Relaxed structures: I-42d CuInSe2(110) on F-43m GaAs(110)

1 cell of CuInSe2(110) on 2 of GaAs(110), with [1-1-1] along [1-1-2]; the film is strained by −2.4% and −2.7% in the plane and +2.5% along its normal. The learned potential PET-MAD placed the film on the substrate, for up to three pairs of terminations. DFT then relaxed up to 6 Å on each side of the interface, with the rest of the substrate held and the rest of the film rigid, and the same atoms of each slab alone.

The interface (24 As, 11 Cu, 24 Ga, 11 In and 22 Se atoms), relaxed in r2SCAN+rVV10:
92
Lattice="3.9949 5.6497 0 -3.9949 5.6497 0 0 0 60.48" pbc="T T F"
As -0.008 1.229 7.498
As -0.008 6.878 7.498
Ga -2.005 8.071 8.168
Ga 1.99 8.071 8.168
Ga -0.001 0.015 9.652
Ga -0.001 5.665 9.652
As -2 4.246 9.752
As 1.995 4.246 9.752
As -0.001 1.387 11.718
As -0.001 7.037 11.718
Ga -1.998 8.46 11.749
Ga 1.997 8.46 11.749
Ga 0 0 13.731
As -1.998 4.237 13.731
As 1.997 4.237 13.731
Ga 0 5.65 13.731
As 0 1.412 15.729
Ga -1.997 2.825 15.729
Ga 1.997 2.825 15.729
As 0 7.062 15.729
Ga 0 0 17.726
As -1.998 4.237 17.726
As 1.997 4.237 17.726
Ga 0 5.65 17.726
As 0 1.412 19.724
Ga -1.997 2.825 19.724
Ga 1.997 2.825 19.724
As 0 7.062 19.724
Ga 0 0 21.721
As -1.998 4.237 21.721
As 1.997 4.237 21.721
Ga 0 5.65 21.721
As 0 1.412 23.718
Ga -1.997 2.825 23.718
Ga 1.997 2.825 23.718
As 0 7.062 23.718
As -1.995 4.245 25.7
As 1.999 4.232 25.716
Ga 3.99 5.649 25.713
Ga 0.008 5.651 25.72
As 0.013 1.428 27.704
Ga 2.007 2.861 27.746
As -0.006 7.065 27.721
Ga 1.995 8.452 27.667
As -1.987 4.268 29.622
Ga -0.072 11.196 29.601
Ga 0.081 5.588 29.672
As 1.997 4.121 29.817
Se 0.123 1.273 31.688
Cu -1.912 8.357 31.665
In 1.916 8.379 31.703
Se -0.115 6.792 31.807
Se 1.86 3.969 33.706
Cu -0.012 5.457 33.781
In -0.017 11.077 33.86
Se -1.88 3.978 33.976
Se 0.105 6.787 35.779
In -2.002 8.277 35.927
Cu 1.968 8.263 35.932
Se -0.138 1.16 36.054
Se -2.131 3.978 37.888
In -0.012 5.455 38.013
Cu -0.013 11.094 38.014
Se 2.106 3.977 38.141
Se 0.11 1.154 39.983
Cu -2.01 8.271 40.112
In 1.985 8.278 40.111
Se -0.135 6.802 40.237
Se 1.864 3.978 42.082
Cu -0.013 5.444 42.208
In -0.012 11.104 42.207
Se -1.889 3.977 42.335
Se 0.11 6.803 44.177
In -2.01 8.278 44.306
Cu 1.985 8.271 44.306
Se -0.135 1.152 44.431
Se -2.131 3.978 46.277
In -0.012 5.455 46.402
Cu -0.013 11.094 46.403
Se 2.106 3.977 46.53
Se 0.11 1.129 48.37
Cu -2.006 8.254 48.484
In 2.016 8.292 48.491
Se -0.105 6.808 48.649
Se 1.757 4.01 50.416
In -0.084 11.04 50.579
Se -1.854 4.053 50.661
Cu -0.016 5.707 50.822
Cu 1.961 7.82 52.031
In -1.852 7.752 52.084
Se -0.084 1.054 52.804
Se 0.196 6.666 52.985

The strained slab of I-42d CuInSe2(110) alone (11 Cu, 11 In and 22 Se atoms), relaxed in r2SCAN+rVV10:
44
Lattice="3.9949 5.6497 0 -3.9949 5.6497 0 0 0 34.56" pbc="T T F"
Se -0.235 6.669 6.494
Se 0.058 1.071 6.688
In 1.812 7.756 7.391
Cu -1.989 7.822 7.458
Cu -0.01 5.704 8.651
Se 1.829 4.048 8.83
In 0.056 11.048 8.911
Se -1.777 4.012 9.071
Se 0.087 6.802 10.834
In -2.037 8.285 11.002
Cu 1.982 8.261 11.002
Se -0.137 1.13 11.124
Se -2.131 3.978 12.963
In -0.012 5.454 13.088
Cu -0.014 11.094 13.089
Se 2.106 3.977 13.216
Se 0.11 1.153 15.058
Cu -2.011 8.271 15.186
In 1.985 8.277 15.186
Se -0.135 6.801 15.312
Se 1.863 3.978 17.157
Cu -0.013 5.444 17.283
In -0.012 11.104 17.282
Se -1.889 3.977 17.41
Se 0.11 6.803 19.252
In -2.01 8.278 19.38
Cu 1.984 8.271 19.381
Se -0.136 1.152 19.506
Se -2.131 3.978 21.351
In -0.012 5.454 21.476
Cu -0.014 11.094 21.477
Se 2.106 3.977 21.604
Se 0.11 1.128 23.445
Cu -2.007 8.254 23.559
In 2.015 8.291 23.566
Se -0.106 6.807 23.724
Se 1.757 4.01 25.491
Se -1.855 4.052 25.736
In -0.085 11.039 25.654
Cu -0.016 5.707 25.896
Cu 1.961 7.82 27.106
In -1.852 7.751 27.159
Se -0.085 1.054 27.878
Se 0.195 6.665 28.06
